Relaxed surfaces of MgSb2Sr2 (P42/mcm)

Miller indices refer to the conventional cell with roughly a = 6.9 Å, c = 6.8 Å. A slab's termination, or an adsorbate's site, needn't be the most stable one. Unless it was free, the lattice is the bulk crystal's, which may come from another functional.

A (100) slab (4 Mg, 8 Sb and 8 Sr atoms), relaxed in r2SCAN+rVV10:
20
Lattice="6.8432 0 0 0 6.9708 0 0 0 26.4006" pbc="T T F"
Sr 3.422 2.177 7.867
Sr 0 4.794 7.867
Sb 0 1.512 8.025
Sb 3.422 5.459 8.025
Mg 1.711 0 9.689
Mg 5.132 0 9.689
Sb 3.422 1.624 11.323
Sb 0 5.347 11.323
Sr 0 1.995 11.73
Sr 3.422 4.975 11.73
Sr 3.422 1.995 14.671
Sr 0 4.975 14.671
Sb 0 1.624 15.078
Sb 3.422 5.347 15.078
Mg 1.711 0 16.712
Mg 5.132 0 16.712
Sb 3.422 1.512 18.376
Sb 0 5.459 18.376
Sr 0 2.177 18.533
Sr 3.422 4.794 18.533

A (201) slab (8 Mg, 16 Sb and 16 Sr atoms), relaxed in r2SCAN+rVV10:
40
Lattice="6.9708 0 0 0 15.3593 0 0 0 28.3081" pbc="T T F"
Sb 5.595 13.313 7.729
Mg 5.325 10.654 7.94
Sr 2.234 13.209 8.071
Sb 4.966 8.416 9.302
Sr 4.845 0.887 9.391
Sb 1.54 0.698 9.605
Sr 1.445 8.532 9.814
Mg 6.904 13.763 10.251
Sb 1.664 11.576 10.909
Sr 2.192 3.763 11.004
Sb 5.473 3.692 11.155
Sr 5.086 11.23 11.343
Mg 0.001 1.425 11.864
Sr 4.91 6.908 12.203
Sb 5.342 14.525 12.476
Sb 1.569 6.735 12.623
Sr 2.01 14.332 12.835
Mg 6.958 4.487 13.415
Sr 2.015 9.977 13.875
Sb 1.63 2.246 14.049
Sb 5.341 9.72 14.259
Sr 4.956 1.989 14.434
Mg 0.013 7.479 14.893
Sr 4.96 12.993 15.473
Sb 5.401 5.231 15.686
Sb 1.629 12.8 15.832
Sr 2.061 5.058 16.105
Mg 6.969 10.541 16.444
Sr 1.885 0.736 16.965
Sb 1.498 8.274 17.153
Sr 4.779 8.203 17.304
Sb 5.307 0.39 17.399
Mg 0.066 13.562 18.057
Sr 5.526 3.434 18.494
Sb 5.431 11.268 18.704
Sr 2.125 11.079 18.917
Sb 2.005 3.55 19.006
Sr 4.737 14.116 20.237
Mg 1.646 1.312 20.368
Sb 1.376 14.012 20.579

A (102) slab (8 Mg, 16 Sb and 16 Sr atoms), relaxed in r2SCAN+rVV10:
40
Lattice="6.9708 0 0 0 15.5305 0 0 0 26.2698" pbc="T T F"
Sb 5.016 6.134 7.617
Sb 1.954 13.899 7.617
Mg 1.753 0.985 7.713
Mg 5.218 8.75 7.713
Sr 1.517 6.124 8.046
Sr 5.454 13.89 8.046
Sb 1.483 3.123 9.313
Sr 4.873 3.29 9.297
Sb 5.488 10.888 9.313
Sr 2.098 11.056 9.297
Sb 5.263 0.147 10.751
Sb 1.708 7.913 10.751
Sr 5.126 7.388 10.899
Sr 1.845 15.153 10.899
Mg 6.959 2.257 11.596
Mg 0.012 10.023 11.596
Sr 2.052 4.905 12.293
Sr 4.919 12.671 12.293
Sb 5.384 4.451 12.459
Sb 1.587 12.217 12.459
Sb 1.587 1.579 13.811
Sb 5.384 9.345 13.811
Sr 4.919 1.125 13.977
Sr 2.052 8.891 13.977
Mg 0.012 3.773 14.674
Mg 6.959 11.538 14.674
Sr 5.126 6.408 15.371
Sr 1.845 14.174 15.371
Sb 1.708 5.883 15.519
Sb 5.263 13.649 15.519
Sr 2.098 2.74 16.973
Sb 5.488 2.908 16.957
Sr 4.873 10.505 16.973
Sb 1.483 10.673 16.957
Sr 1.517 7.671 18.224
Sr 5.454 15.437 18.224
Mg 5.218 5.046 18.557
Mg 1.753 12.811 18.557
Sb 5.016 7.662 18.653
Sb 1.954 15.427 18.653

A (203) slab (12 Mg, 24 Sb and 24 Sr atoms), relaxed in r2SCAN+rVV10:
60
Lattice="6.9708 0 0 0 24.9929 0 0 0 27.0003" pbc="T T F"
Mg 1.493 1.124 7.478
Sb 1.926 23.516 7.635
Sr 5.433 23.474 8.044
Sb 1.217 3.573 8.531
Sb 5.15 15.836 8.686
Sr 4.555 3.249 8.883
Sr 1.659 15.593 8.942
Mg 6.252 18.272 8.949
Sr 2.119 20.885 9.612
Sb 1.926 8.217 9.703
Sb 5.453 20.732 9.726
Sr 5.418 7.876 9.947
Mg 0.718 10.599 10.011
Sb 5.247 0.521 10.593
Sr 4.962 13.23 10.639
Sr 1.825 0.02 10.759
Sb 1.63 12.995 10.825
Mg 0.027 2.77 10.98
Sb 1.522 17.898 11.28
Sr 1.978 5.492 11.402
Sb 5.316 5.045 11.609
Sr 4.945 17.38 11.79
Mg 6.932 20.121 12.015
Sb 5.517 10.197 12.261
Sr 4.954 22.761 12.491
Sb 1.632 22.348 12.69
Sr 2.071 9.705 12.809
Mg 0.061 12.433 13.08
Sb 1.627 2.413 13.281
Sr 1.972 15.135 13.396
Sr 4.999 1.94 13.604
Sb 5.344 14.662 13.719
Mg 6.909 4.642 13.92
Sr 4.9 7.37 14.191
Sb 5.339 19.72 14.311
Sr 2.016 19.307 14.509
Sb 1.454 6.878 14.739
Mg 0.039 21.947 14.985
Sr 2.026 24.688 15.211
Sb 1.655 12.03 15.391
Sr 4.993 11.583 15.598
Sb 5.449 24.17 15.72
Mg 6.944 14.305 16.021
Sb 5.341 4.079 16.175
Sr 5.146 17.055 16.241
Sr 2.009 3.845 16.361
Sb 1.724 16.554 16.407
Mg 6.253 6.475 16.99
Sr 1.553 9.198 17.054
Sb 5.045 8.858 17.297
Sb 1.518 21.336 17.274
Sr 4.851 21.183 17.388
Sr 5.312 1.482 18.058
Sr 2.416 13.826 18.117
Mg 0.719 23.796 18.052
Sb 1.821 1.239 18.314
Sb 5.754 13.502 18.469
Sr 1.538 18.594 18.956
Sb 5.045 18.552 19.366
Mg 5.477 15.951 19.522

A (101) slab (6 Mg, 12 Sb and 12 Sr atoms), relaxed in r2SCAN+rVV10:
30
Lattice="6.9708 0 0 0 9.7684 0 0 0 27.9897" pbc="T T F"
Mg 5.41 3.739 7.139
Sb 5.675 6.335 7.701
Sb 4.955 1.219 7.761
Sr 2.317 6.07 8.059
Sr 1.439 1.165 8.261
Sr 4.886 8.724 10.086
Sb 1.674 3.714 10.279
Mg 6.884 5.995 10.259
Sb 1.56 8.376 10.379
Sr 5.095 3.254 10.567
Sr 2.036 1.291 12.617
Sb 5.332 6.052 12.628
Mg 6.946 8.387 12.737
Sb 5.371 0.952 12.921
Sr 1.983 5.73 12.949
Sr 4.987 3.678 15.04
Sb 1.6 8.455 15.068
Mg 0.025 1.02 15.252
Sb 1.639 3.355 15.361
Sr 4.935 8.116 15.373
Sr 1.875 6.154 17.423
Sb 5.41 1.032 17.611
Mg 0.087 3.412 17.731
Sb 5.297 5.694 17.711
Sr 2.084 0.684 17.904
Sr 5.532 8.243 19.728
Sr 4.654 3.337 19.931
Sb 2.016 8.188 20.228
Sb 1.295 3.072 20.289
Mg 1.56 5.668 20.851

A (111) slab (6 Mg, 12 Sb and 12 Sr atoms), relaxed in r2SCAN+rVV10:
30
Lattice="9.7684 0 0 4.7939 8.5111 0 0 0 27.3987" pbc="T T F"
Sr 13.031 8.155 8.171
Sr 11.532 3.669 8.49
Mg 8.42 5.692 8.795
Sb 5.777 6.351 9.092
Sb 8.596 2.638 9.381
Mg 5.944 3.583 9.372
Sb 10.879 6.488 9.772
Sb 3.889 1.927 9.951
Sr 1.249 0.429 11.251
Sr 6.47 0.702 11.785
Sr 3.723 5.326 11.785
Sr 8.729 4.899 12.097
Mg 3.739 2.184 12.766
Sb 8.479 7.973 13.626
Sb 6.075 3.556 13.652
Sb 13.643 7.968 13.747
Sb 11.239 3.551 13.773
Mg 1.416 0.829 14.632
Sr 10.989 6.625 15.302
Sr 8.453 2.311 15.613
Sr 6.226 6.198 15.614
Sr 3.906 2.584 16.148
Sb 1.266 1.085 17.448
Sb 8.838 5.036 17.627
Sb 6.327 0.375 18.018
Mg 13.774 7.941 18.026
Sb 4.172 5.173 18.307
Mg 11.297 5.832 18.604
Sr 8.185 7.855 18.909
Sr 6.686 3.369 19.228

A (302) slab (12 Mg, 24 Sb and 24 Sr atoms), relaxed in r2SCAN+rVV10:
60
Lattice="6.9708 0 0 0 24.8159 0 0 0 26.4227" pbc="T T F"
Mg 1.718 7.106 7.641
Mg 5.252 19.514 7.641
Sb 1.447 9.769 7.765
Sb 5.524 22.176 7.765
Sr 4.815 9.638 8.061
Sr 2.156 22.046 8.061
Sb 2.051 4.719 8.725
Sb 4.92 17.127 8.725
Sr 5.564 4.791 9.229
Sr 1.406 17.199 9.229
Sr 4.759 0.035 9.769
Sr 2.212 12.443 9.769
Sb 5.5 12.255 9.95
Sb 1.47 24.663 9.95
Mg 0.108 9.918 10.319
Mg 6.863 22.325 10.319
Sb 5.361 7.663 10.689
Sb 1.61 20.071 10.689
Sr 1.938 7.277 11.086
Sr 5.032 19.684 11.086
Sr 2.075 2.893 11.431
Sr 4.896 15.301 11.431
Sb 5.412 2.689 11.803
Sb 1.559 15.097 11.803
Mg 6.962 0.342 12.282
Mg 0.009 12.75 12.282
Sb 1.683 10.465 12.596
Sb 5.288 22.873 12.596
Sr 4.996 10.145 12.95
Sr 1.974 22.552 12.95
Sr 4.996 5.753 13.473
Sr 1.974 18.161 13.473
Sb 1.683 5.433 13.827
Sb 5.288 17.841 13.827
Mg 0.009 3.148 14.141
Mg 6.962 15.556 14.141
Sb 1.559 0.801 14.62
Sb 5.412 13.209 14.62
Sr 4.896 0.596 14.991
Sr 2.075 13.004 14.991
Sr 1.938 8.621 15.336
Sr 5.032 21.029 15.336
Sb 5.361 8.234 15.734
Sb 1.61 20.642 15.734
Mg 0.108 5.98 16.104
Mg 6.863 18.388 16.104
Sb 5.5 3.643 16.473
Sb 1.47 16.05 16.473
Sr 2.212 3.455 16.653
Sr 4.759 15.863 16.653
Sr 5.564 11.107 17.194
Sr 1.406 23.515 17.194
Sb 2.051 11.179 17.697
Sb 4.92 23.587 17.697
Sr 4.815 6.26 18.362
Sr 2.156 18.668 18.362
Sb 1.447 6.129 18.658
Sb 5.524 18.537 18.658
Mg 1.718 8.792 18.782
Mg 5.252 21.2 18.782

A (301) slab (10 Mg, 20 Sb and 20 Sr atoms), relaxed in r2SCAN+rVV10 with the first 22 atoms held:
50
Lattice="6.9708 0 0 0 21.6807 0 0 0 28.0167" pbc="T T F"
Sr 2.015 0.351 11.516
Sr 4.956 14.606 12.1
Sb 1.607 3.722 12.23
Mg 0 9.098 12.358
Sb 1.607 14.475 12.487
Sr 4.956 3.591 12.616
Sr 2.015 17.846 13.201
Sb 5.364 6.962 13.33
Mg 0 12.338 13.458
Sb 5.364 17.715 13.587
Sr 2.015 6.831 13.716
Sr 4.956 21.086 14.301
Sb 1.607 10.202 14.43
Mg 0 15.578 14.558
Sb 1.607 20.955 14.687
Sr 4.956 10.071 14.816
Sr 2.015 2.645 15.401
Sb 5.364 13.442 15.53
Mg 0 18.818 15.659
Sb 5.364 2.514 15.787
Sr 2.015 13.31 15.916
Sr 4.956 5.885 16.501
Sb 1.414 1.786 7.755
Sr 4.769 1.75 8.062
Mg 1.638 20.844 8.314
Sr 2.165 4.962 8.941
Sb 5.461 4.825 9.121
Mg 0.069 2.651 10.14
Sr 4.823 8.119 10.06
Sb 2.021 18.88 10.052
Sb 1.537 8.041 10.239
Sr 5.538 19.098 10.537
Sb 5.356 0.582 11.128
Sr 2.175 11.357 11.168
Mg 0 5.88 11.258
Sb 5.469 11.262 11.293
Sb 1.501 16.654 16.724
Mg 0 0.356 16.759
Sr 4.796 16.559 16.849
Sb 1.615 5.654 16.889
Sr 1.433 8.818 17.48
Sb 5.434 19.875 17.778
Mg 6.902 3.585 17.876
Sb 4.95 9.036 17.965
Sr 2.148 19.798 17.957
Sb 1.51 1.41 18.896
Sr 4.806 1.274 19.075
Mg 5.333 7.072 19.702
Sr 2.201 4.486 19.955
Sb 5.556 4.45 20.262

A (001) slab (8 Mg, 16 Sb and 16 Sr atoms), relaxed in r2SCAN+rVV10:
40
Lattice="6.9708 0 0 0 13.9416 0 0 0 29.0863" pbc="T T F"
Mg 0 0 7.804
Sb 5.421 1.642 9.228
Sb 1.55 12.3 9.228
Sr 5.02 5.208 9.315
Sr 1.951 8.734 9.315
Sb 1.64 5.379 9.449
Sb 5.33 8.563 9.449
Sr 2.046 2.197 9.582
Sr 4.925 11.745 9.582
Mg 0 0 11.048
Mg 0 6.971 11.136
Sb 1.616 1.569 12.813
Sr 2.053 4.981 12.802
Sr 4.918 8.961 12.802
Sb 5.355 12.372 12.813
Sr 4.992 2.029 12.854
Sb 5.383 5.334 12.854
Sb 1.588 8.608 12.854
Sr 1.979 11.913 12.854
Mg 0 6.971 14.525
Mg 0 0 14.562
Sb 5.383 1.637 16.232
Sr 4.992 4.942 16.232
Sr 1.979 8.999 16.232
Sb 1.588 12.305 16.232
Sr 2.053 1.99 16.284
Sb 1.616 5.401 16.274
Sb 5.355 8.54 16.274
Sr 4.918 11.952 16.284
Mg 0 0 17.95
Mg 0 6.971 18.038
Sr 2.046 4.774 19.504
Sr 4.925 9.168 19.504
Sb 1.64 1.592 19.638
Sb 5.33 12.35 19.638
Sr 5.02 1.763 19.771
Sr 1.951 12.179 19.771
Sb 5.421 5.329 19.858
Sb 1.55 8.613 19.858
Mg 0 6.971 21.282
